Relaxed structures from a DFT study of the etch step *MoBr + *Br → MoBr2(g) (the Mo is an adatom, and takes Br from the terrace) on Mo(110) with 3.6 Br per nm² on its terrace

They can include metastable forms and reference structures, such as a clean host or a free molecule. Learned potentials proposed many of the starting structures, and made any amorphous part.

A slab (Br5Mo65), relaxed in r2SCAN+rVV10 with the first 32 atoms held:
70
Lattice="10.8912 0 0 -3.6304 10.2683 0 0 0 22.5" pbc="T T F"
Mo 0.908 1.284 6
Mo 3.63 1.284 6
Mo 6.353 1.284 6
Mo 9.076 1.284 6
Mo 0 3.851 6
Mo 2.723 3.851 6
Mo 5.446 3.851 6
Mo 8.168 3.851 6
Mo -0.908 6.418 6
Mo 1.815 6.418 6
Mo 4.538 6.418 6
Mo 7.261 6.418 6
Mo -1.815 8.985 6
Mo 0.908 8.985 6
Mo 3.63 8.985 6
Mo 6.353 8.985 6
Mo 0 0 8.223
Mo 2.723 0 8.223
Mo 5.446 0 8.223
Mo 8.168 0 8.223
Mo -0.908 2.567 8.223
Mo 1.815 2.567 8.223
Mo 4.538 2.567 8.223
Mo 7.261 2.567 8.223
Mo -1.815 5.134 8.223
Mo 0.908 5.134 8.223
Mo 3.63 5.134 8.223
Mo 6.353 5.134 8.223
Mo -2.723 7.701 8.223
Mo 0 7.701 8.223
Mo 2.723 7.701 8.223
Mo 5.446 7.701 8.223
Mo 6.362 1.293 10.428
Mo 2.709 3.828 10.413
Mo 5.459 3.847 10.444
Mo 0.002 3.86 10.441
Mo -0.914 6.407 10.444
Mo 1.82 6.422 10.443
Mo 4.547 6.417 10.439
Mo 7.266 6.434 10.436
Mo -1.817 8.968 10.431
Mo 3.617 8.984 10.444
Mo 6.358 9.014 10.435
Mo 0.898 1.282 10.482
Mo 3.641 1.278 10.472
Mo 9.065 1.286 10.465
Mo 8.176 3.85 10.482
Mo 0.903 8.98 10.461
Mo 2.679 0.028 12.639
Mo 8.116 0.041 12.608
Mo 4.547 2.503 12.597
Mo 1.799 2.604 12.585
Mo 7.215 2.584 12.642
Mo 0.916 5.111 12.585
Mo 3.608 5.133 12.585
Mo 9.051 5.181 12.594
Mo -2.705 7.695 12.583
Mo 5.437 7.681 12.608
Mo -0.011 7.766 12.59
Mo -3.572 10.21 12.597
Mo 1.886 10.196 12.608
Mo -0.888 2.575 12.692
Mo 6.362 5.138 12.722
Mo 2.772 7.654 12.709
Mo 4.709 6.245 14.392
Br 9.599 0.781 14.71
Br 3.018 1.713 14.741
Br -0.505 4.404 14.743
Br 1.378 8.625 14.757
Br 6.578 3.764 15.009

A slab (Br5Mo65), relaxed in r2SCAN+rVV10 with the first 32 atoms held:
70
Lattice="10.8912 0 0 -3.6304 10.2683 0 0 0 22.5" pbc="T T F"
Mo 0.908 1.284 6
Mo 3.63 1.284 6
Mo 6.353 1.284 6
Mo 9.076 1.284 6
Mo 0 3.851 6
Mo 2.723 3.851 6
Mo 5.446 3.851 6
Mo 8.168 3.851 6
Mo -0.908 6.418 6
Mo 1.815 6.418 6
Mo 4.538 6.418 6
Mo 7.261 6.418 6
Mo -1.815 8.985 6
Mo 0.908 8.985 6
Mo 3.63 8.985 6
Mo 6.353 8.985 6
Mo 0 0 8.223
Mo 2.723 0 8.223
Mo 5.446 0 8.223
Mo 8.168 0 8.223
Mo -0.908 2.567 8.223
Mo 1.815 2.567 8.223
Mo 4.538 2.567 8.223
Mo 7.261 2.567 8.223
Mo -1.815 5.134 8.223
Mo 0.908 5.134 8.223
Mo 3.63 5.134 8.223
Mo 6.353 5.134 8.223
Mo -2.723 7.701 8.223
Mo 0 7.701 8.223
Mo 2.723 7.701 8.223
Mo 5.446 7.701 8.223
Mo 3.619 1.274 10.446
Mo 9.086 1.292 10.448
Mo 2.717 3.819 10.442
Mo 8.165 3.841 10.438
Mo -0.004 3.865 10.435
Mo 4.537 6.418 10.428
Mo -1.81 8.966 10.44
Mo 0.922 8.987 10.437
Mo 6.361 9.011 10.438
Mo 0.905 1.284 10.47
Mo 6.352 1.284 10.471
Mo 5.449 3.845 10.458
Mo -0.909 6.42 10.46
Mo 1.808 6.406 10.45
Mo 7.273 6.429 10.459
Mo 3.628 8.99 10.456
Mo 5.417 0.014 12.57
Mo 7.289 2.547 12.574
Mo 1.775 2.643 12.564
Mo 9.952 2.609 12.63
Mo -1.785 5.096 12.596
Mo 0.948 5.127 12.609
Mo 3.611 5.168 12.592
Mo 0.004 7.711 12.588
Mo 5.458 7.665 12.587
Mo 8.137 7.724 12.641
Mo -3.58 10.182 12.564
Mo -0.879 10.263 12.615
Mo 8.146 0.022 12.712
Mo 4.565 2.543 12.721
Mo 6.329 5.109 12.7
Mo 2.726 7.71 12.725
Mo 4.535 6.425 14.376
Br 9.825 0.95 14.715
Br 2.893 1.619 14.728
Br -1.338 6.727 14.709
Br 6.219 3.38 14.814
Br 2.855 9.46 14.814

A slab (Br5Mo65), relaxed in r2SCAN+rVV10 with the first 32 atoms held:
70
Lattice="10.8912 0 0 -3.6304 10.2683 0 0 0 22.5" pbc="T T F"
Mo 0.908 1.284 6
Mo 3.63 1.284 6
Mo 6.353 1.284 6
Mo 9.076 1.284 6
Mo 0 3.851 6
Mo 2.723 3.851 6
Mo 5.446 3.851 6
Mo 8.168 3.851 6
Mo -0.908 6.418 6
Mo 1.815 6.418 6
Mo 4.538 6.418 6
Mo 7.261 6.418 6
Mo -1.815 8.985 6
Mo 0.908 8.985 6
Mo 3.63 8.985 6
Mo 6.353 8.985 6
Mo 0 0 8.223
Mo 2.723 0 8.223
Mo 5.446 0 8.223
Mo 8.168 0 8.223
Mo -0.908 2.567 8.223
Mo 1.815 2.567 8.223
Mo 4.538 2.567 8.223
Mo 7.261 2.567 8.223
Mo -1.815 5.134 8.223
Mo 0.908 5.134 8.223
Mo 3.63 5.134 8.223
Mo 6.353 5.134 8.223
Mo -2.723 7.701 8.223
Mo 0 7.701 8.223
Mo 2.723 7.701 8.223
Mo 5.446 7.701 8.223
Mo 6.365 1.295 10.43
Mo 2.704 3.826 10.415
Mo 5.455 3.845 10.443
Mo 8.168 3.84 10.449
Mo 0.003 3.864 10.419
Mo 4.546 6.416 10.434
Mo 3.619 8.981 10.443
Mo 6.363 9.007 10.432
Mo 0.905 1.281 10.47
Mo 3.64 1.276 10.467
Mo 9.062 1.293 10.465
Mo -0.919 6.415 10.457
Mo 1.8 6.426 10.47
Mo 7.273 6.437 10.456
Mo -1.806 8.964 10.457
Mo 0.915 8.984 10.454
Mo 2.688 0.044 12.617
Mo 8.137 0.047 12.593
Mo 4.549 2.488 12.584
Mo 1.763 2.624 12.593
Mo 9.966 2.611 12.606
Mo -1.743 5.1 12.586
Mo 0.95 5.114 12.588
Mo 3.609 5.14 12.589
Mo 5.431 7.673 12.617
Mo 8.127 7.755 12.626
Mo -3.579 10.212 12.605
Mo 1.875 10.21 12.601
Mo 7.212 2.599 12.669
Mo 6.363 5.1 12.662
Mo 2.783 7.649 12.71
Mo 0.028 7.752 12.685
Mo 4.8 6.151 14.397
Br 9.588 0.952 14.687
Br 3.037 1.725 14.723
Br -1.51 6.706 14.709
Br 1.539 8.717 14.778
Br 6.613 4.003 15.09

A slab (Br3Mo64), relaxed in r2SCAN+rVV10 with the first 32 atoms held:
67
Lattice="10.8912 0 0 -3.6304 10.2683 0 0 0 22.5" pbc="T T F"
Mo 0.908 1.284 6
Mo 3.63 1.284 6
Mo 6.353 1.284 6
Mo 9.076 1.284 6
Mo 0 3.851 6
Mo 2.723 3.851 6
Mo 5.446 3.851 6
Mo 8.168 3.851 6
Mo -0.908 6.418 6
Mo 1.815 6.418 6
Mo 4.538 6.418 6
Mo 7.261 6.418 6
Mo -1.815 8.985 6
Mo 0.908 8.985 6
Mo 3.63 8.985 6
Mo 6.353 8.985 6
Mo 0 0 8.223
Mo 2.723 0 8.223
Mo 5.446 0 8.223
Mo 8.168 0 8.223
Mo -0.908 2.567 8.223
Mo 1.815 2.567 8.223
Mo 4.538 2.567 8.223
Mo 7.261 2.567 8.223
Mo -1.815 5.134 8.223
Mo 0.908 5.134 8.223
Mo 3.63 5.134 8.223
Mo 6.353 5.134 8.223
Mo -2.723 7.701 8.223
Mo 0 7.701 8.223
Mo 2.723 7.701 8.223
Mo 5.446 7.701 8.223
Mo 8.171 3.829 10.44
Mo 0.002 3.867 10.432
Mo 5.464 3.861 10.438
Mo -1.814 8.964 10.441
Mo 0.917 8.999 10.437
Mo 3.614 8.977 10.435
Mo 0.904 1.283 10.467
Mo 3.626 1.282 10.458
Mo 6.353 1.285 10.465
Mo 9.079 1.284 10.457
Mo 2.728 3.845 10.465
Mo -0.911 6.421 10.46
Mo 1.809 6.42 10.453
Mo 4.538 6.42 10.453
Mo 7.272 6.416 10.462
Mo 6.349 8.988 10.461
Mo 2.741 0.005 12.596
Mo 8.143 0.014 12.614
Mo 4.573 2.548 12.621
Mo 1.763 2.62 12.611
Mo 7.188 2.602 12.592
Mo 9.965 2.599 12.619
Mo -1.784 5.092 12.607
Mo 0.971 5.1 12.591
Mo 6.341 5.135 12.577
Mo 3.621 5.158 12.58
Mo 0.02 7.706 12.603
Mo 2.708 7.698 12.588
Mo 5.455 7.67 12.577
Mo 8.098 7.738 12.63
Mo -3.571 10.208 12.606
Mo 1.887 10.229 12.59
Br 9.619 0.917 14.687
Br 3.095 1.659 14.699
Br -1.42 6.775 14.69

A slab (Br3Mo64), relaxed in r2SCAN+rVV10 with the first 32 atoms held:
67
Lattice="10.8912 0 0 -3.6304 10.2683 0 0 0 22.5" pbc="T T F"
Mo 0.908 1.284 6
Mo 3.63 1.284 6
Mo 6.353 1.284 6
Mo 9.076 1.284 6
Mo 0 3.851 6
Mo 2.723 3.851 6
Mo 5.446 3.851 6
Mo 8.168 3.851 6
Mo -0.908 6.418 6
Mo 1.815 6.418 6
Mo 4.538 6.418 6
Mo 7.261 6.418 6
Mo -1.815 8.985 6
Mo 0.908 8.985 6
Mo 3.63 8.985 6
Mo 6.353 8.985 6
Mo 0 0 8.223
Mo 2.723 0 8.223
Mo 5.446 0 8.223
Mo 8.168 0 8.223
Mo -0.908 2.567 8.223
Mo 1.815 2.567 8.223
Mo 4.538 2.567 8.223
Mo 7.261 2.567 8.223
Mo -1.815 5.134 8.223
Mo 0.908 5.134 8.223
Mo 3.63 5.134 8.223
Mo 6.353 5.134 8.223
Mo -2.723 7.701 8.223
Mo 0 7.701 8.223
Mo 2.723 7.701 8.223
Mo 5.446 7.701 8.223
Mo 5.459 3.841 10.419
Mo 0.004 3.868 10.428
Mo 1.812 6.42 10.442
Mo -1.805 8.978 10.412
Mo 3.615 8.975 10.428
Mo 0.908 1.285 10.475
Mo 3.627 1.283 10.458
Mo 6.357 1.283 10.46
Mo 9.079 1.282 10.454
Mo 2.729 3.848 10.47
Mo 8.17 3.848 10.46
Mo -0.914 6.423 10.455
Mo 4.542 6.413 10.47
Mo 7.26 6.421 10.458
Mo 0.9 8.989 10.455
Mo 6.352 8.984 10.475
Mo 8.151 0.009 12.626
Mo 4.558 2.545 12.61
Mo 1.769 2.623 12.609
Mo 7.186 2.62 12.595
Mo 9.969 2.58 12.626
Mo -1.756 5.078 12.587
Mo 0.912 5.14 12.587
Mo 3.61 5.149 12.566
Mo 6.381 5.122 12.61
Mo -2.712 7.681 12.612
Mo -0.021 7.716 12.58
Mo 2.718 7.694 12.587
Mo 5.377 7.726 12.609
Mo -3.562 10.22 12.583
Mo 1.888 10.232 12.586
Mo -0.885 10.264 12.613
Br 9.631 0.892 14.688
Br 3.077 1.673 14.709
Br 6.709 6.809 14.709

A slab (Br3Mo64), relaxed in r2SCAN+rVV10 with the first 32 atoms held:
67
Lattice="10.8912 0 0 -3.6304 10.2683 0 0 0 22.5" pbc="T T F"
Mo 0.908 1.284 6
Mo 3.63 1.284 6
Mo 6.353 1.284 6
Mo 9.076 1.284 6
Mo 0 3.851 6
Mo 2.723 3.851 6
Mo 5.446 3.851 6
Mo 8.168 3.851 6
Mo -0.908 6.418 6
Mo 1.815 6.418 6
Mo 4.538 6.418 6
Mo 7.261 6.418 6
Mo -1.815 8.985 6
Mo 0.908 8.985 6
Mo 3.63 8.985 6
Mo 6.353 8.985 6
Mo 0 0 8.223
Mo 2.723 0 8.223
Mo 5.446 0 8.223
Mo 8.168 0 8.223
Mo -0.908 2.567 8.223
Mo 1.815 2.567 8.223
Mo 4.538 2.567 8.223
Mo 7.261 2.567 8.223
Mo -1.815 5.134 8.223
Mo 0.908 5.134 8.223
Mo 3.63 5.134 8.223
Mo 6.353 5.134 8.223
Mo -2.723 7.701 8.223
Mo 0 7.701 8.223
Mo 2.723 7.701 8.223
Mo 5.446 7.701 8.223
Mo 0.897 1.27 10.436
Mo 5.431 3.843 10.431
Mo 0.021 3.857 10.442
Mo 4.56 6.422 10.44
Mo -1.813 9.003 10.434
Mo 3.627 8.964 10.438
Mo 3.625 1.288 10.454
Mo 6.36 1.28 10.465
Mo 9.076 1.288 10.458
Mo 2.72 3.853 10.46
Mo 8.168 3.854 10.466
Mo -0.912 6.421 10.461
Mo 1.82 6.408 10.462
Mo 7.262 6.415 10.456
Mo 0.906 8.984 10.454
Mo 6.352 8.984 10.465
Mo 2.72 0.015 12.587
Mo 5.421 0 12.581
Mo 1.816 2.548 12.604
Mo 4.591 2.519 12.59
Mo 9.986 2.548 12.596
Mo 7.193 2.599 12.612
Mo -1.739 5.098 12.606
Mo 3.68 5.118 12.606
Mo 6.318 5.141 12.618
Mo 0.851 5.188 12.629
Mo 0.032 7.702 12.577
Mo 2.719 7.714 12.576
Mo 8.148 7.72 12.613
Mo 5.388 7.759 12.592
Mo -3.569 10.213 12.59
Mo 4.567 10.243 12.62
Br 8.543 1.662 14.698
Br 2.216 4.215 14.69
Br 7.788 6.03 14.686

A slab (Br5Mo65), relaxed in r2SCAN+rVV10 with the first 32 atoms held:
70
Lattice="10.8912 0 0 -3.6304 10.2683 0 0 0 22.5" pbc="T T F"
Mo 0.908 1.284 6
Mo 3.63 1.284 6
Mo 6.353 1.284 6
Mo 9.076 1.284 6
Mo 0 3.851 6
Mo 2.723 3.851 6
Mo 5.446 3.851 6
Mo 8.168 3.851 6
Mo -0.908 6.418 6
Mo 1.815 6.418 6
Mo 4.538 6.418 6
Mo 7.261 6.418 6
Mo -1.815 8.985 6
Mo 0.908 8.985 6
Mo 3.63 8.985 6
Mo 6.353 8.985 6
Mo 0 0 8.223
Mo 2.723 0 8.223
Mo 5.446 0 8.223
Mo 8.168 0 8.223
Mo -0.908 2.567 8.223
Mo 1.815 2.567 8.223
Mo 4.538 2.567 8.223
Mo 7.261 2.567 8.223
Mo -1.815 5.134 8.223
Mo 0.908 5.134 8.223
Mo 3.63 5.134 8.223
Mo 6.353 5.134 8.223
Mo -2.723 7.701 8.223
Mo 0 7.701 8.223
Mo 2.723 7.701 8.223
Mo 5.446 7.701 8.223
Mo 3.631 1.277 10.394
Mo 9.063 1.292 10.404
Mo 5.444 3.852 10.445
Mo 1.81 6.421 10.422
Mo 7.267 6.421 10.394
Mo 0.907 1.284 10.469
Mo 6.345 1.284 10.461
Mo 0.001 3.846 10.455
Mo 2.72 3.842 10.476
Mo 8.165 3.857 10.462
Mo -0.907 6.417 10.469
Mo 4.544 6.424 10.475
Mo -1.817 8.987 10.456
Mo 0.909 8.984 10.469
Mo 3.635 8.987 10.455
Mo 6.353 8.984 10.471
Mo 2.738 0.009 12.606
Mo 5.377 0.023 12.592
Mo 8.16 0.003 12.598
Mo 10.838 0.039 12.591
Mo 1.855 2.528 12.612
Mo 4.547 2.567 12.64
Mo 9.98 2.573 12.597
Mo 0.882 5.137 12.626
Mo 6.357 5.126 12.639
Mo 9.03 5.192 12.593
Mo 0.086 7.642 12.604
Mo 2.711 7.727 12.626
Mo 5.495 7.678 12.611
Mo 8.167 7.684 12.605
Mo 7.35 2.503 12.668
Mo 3.567 5.179 12.664
Mo 5.479 3.83 14.523
Br 0.454 3.459 14.705
Br 4.152 8.689 14.706
Br -2.33 9.35 14.679
Br 7.422 2.455 15.352
Br 3.551 5.184 15.368

A slab (Br5Mo65), relaxed in r2SCAN+rVV10 with the first 32 atoms held:
70
Lattice="10.8912 0 0 -3.6304 10.2683 0 0 0 22.5" pbc="T T F"
Mo 0.908 1.284 6
Mo 3.63 1.284 6
Mo 6.353 1.284 6
Mo 9.076 1.284 6
Mo 0 3.851 6
Mo 2.723 3.851 6
Mo 5.446 3.851 6
Mo 8.168 3.851 6
Mo -0.908 6.418 6
Mo 1.815 6.418 6
Mo 4.538 6.418 6
Mo 7.261 6.418 6
Mo -1.815 8.985 6
Mo 0.908 8.985 6
Mo 3.63 8.985 6
Mo 6.353 8.985 6
Mo 0 0 8.223
Mo 2.723 0 8.223
Mo 5.446 0 8.223
Mo 8.168 0 8.223
Mo -0.908 2.567 8.223
Mo 1.815 2.567 8.223
Mo 4.538 2.567 8.223
Mo 7.261 2.567 8.223
Mo -1.815 5.134 8.223
Mo 0.908 5.134 8.223
Mo 3.63 5.134 8.223
Mo 6.353 5.134 8.223
Mo -2.723 7.701 8.223
Mo 0 7.701 8.223
Mo 2.723 7.701 8.223
Mo 5.446 7.701 8.223
Mo 0.898 1.265 10.425
Mo 0.015 3.849 10.437
Mo 2.723 3.849 10.443
Mo 5.431 3.852 10.437
Mo -0.914 6.401 10.445
Mo 4.554 6.437 10.422
Mo -1.806 8.997 10.449
Mo 3.621 8.97 10.438
Mo 3.624 1.28 10.472
Mo 6.37 1.289 10.452
Mo 9.074 1.289 10.461
Mo 8.17 3.851 10.465
Mo 1.822 6.414 10.455
Mo 7.26 6.413 10.461
Mo 0.904 8.987 10.464
Mo 6.351 8.989 10.461
Mo 2.664 0.023 12.636
Mo 1.815 2.582 12.641
Mo 7.211 2.606 12.609
Mo 9.976 2.552 12.596
Mo -1.763 5.103 12.605
Mo 3.636 5.136 12.631
Mo 6.37 5.14 12.597
Mo 0.033 7.695 12.582
Mo 2.772 7.671 12.594
Mo 8.125 7.712 12.606
Mo 5.389 7.756 12.583
Mo -3.564 10.213 12.59
Mo 1.827 10.239 12.601
Mo 4.54 10.255 12.625
Mo 4.605 2.551 12.664
Mo 0.852 5.182 12.676
Mo 2.731 3.867 14.529
Br 8.566 1.646 14.709
Br 7.786 6.048 14.712
Br 0.394 9.295 14.703
Br 4.734 2.582 15.353
Br 0.775 5.234 15.355

A slab (Br5Mo65), relaxed in r2SCAN+rVV10 with the first 32 atoms held:
70
Lattice="10.8912 0 0 -3.6304 10.2683 0 0 0 22.5" pbc="T T F"
Mo 0.908 1.284 6
Mo 3.63 1.284 6
Mo 6.353 1.284 6
Mo 9.076 1.284 6
Mo 0 3.851 6
Mo 2.723 3.851 6
Mo 5.446 3.851 6
Mo 8.168 3.851 6
Mo -0.908 6.418 6
Mo 1.815 6.418 6
Mo 4.538 6.418 6
Mo 7.261 6.418 6
Mo -1.815 8.985 6
Mo 0.908 8.985 6
Mo 3.63 8.985 6
Mo 6.353 8.985 6
Mo 0 0 8.223
Mo 2.723 0 8.223
Mo 5.446 0 8.223
Mo 8.168 0 8.223
Mo -0.908 2.567 8.223
Mo 1.815 2.567 8.223
Mo 4.538 2.567 8.223
Mo 7.261 2.567 8.223
Mo -1.815 5.134 8.223
Mo 0.908 5.134 8.223
Mo 3.63 5.134 8.223
Mo 6.353 5.134 8.223
Mo -2.723 7.701 8.223
Mo 0 7.701 8.223
Mo 2.723 7.701 8.223
Mo 5.446 7.701 8.223
Mo 2.707 3.83 10.422
Mo 8.168 3.835 10.444
Mo -0.003 3.872 10.44
Mo 5.436 3.867 10.437
Mo 4.539 6.421 10.447
Mo -1.825 8.975 10.447
Mo 0.922 8.996 10.446
Mo 3.627 8.977 10.441
Mo 6.366 9.004 10.43
Mo 0.897 1.284 10.466
Mo 3.635 1.281 10.461
Mo 6.349 1.283 10.462
Mo 9.076 1.278 10.463
Mo -0.91 6.421 10.465
Mo 1.821 6.411 10.456
Mo 7.268 6.426 10.472
Mo 2.688 0.044 12.602
Mo 8.138 0.034 12.598
Mo 1.771 2.61 12.563
Mo 4.528 2.551 12.597
Mo 7.218 2.605 12.576
Mo 9.955 2.6 12.628
Mo -1.785 5.098 12.621
Mo 0.949 5.102 12.594
Mo 3.62 5.129 12.633
Mo 0.018 7.679 12.577
Mo 5.434 7.673 12.637
Mo 8.119 7.752 12.632
Mo -3.551 10.216 12.634
Mo 1.888 10.238 12.633
Mo 6.384 5.08 12.657
Mo 2.658 7.741 12.684
Mo 4.525 6.373 14.528
Br 4.142 0.907 14.717
Br 9.596 0.912 14.699
Br -1.374 6.782 14.692
Br 6.404 4.886 15.338
Br 2.606 7.78 15.367
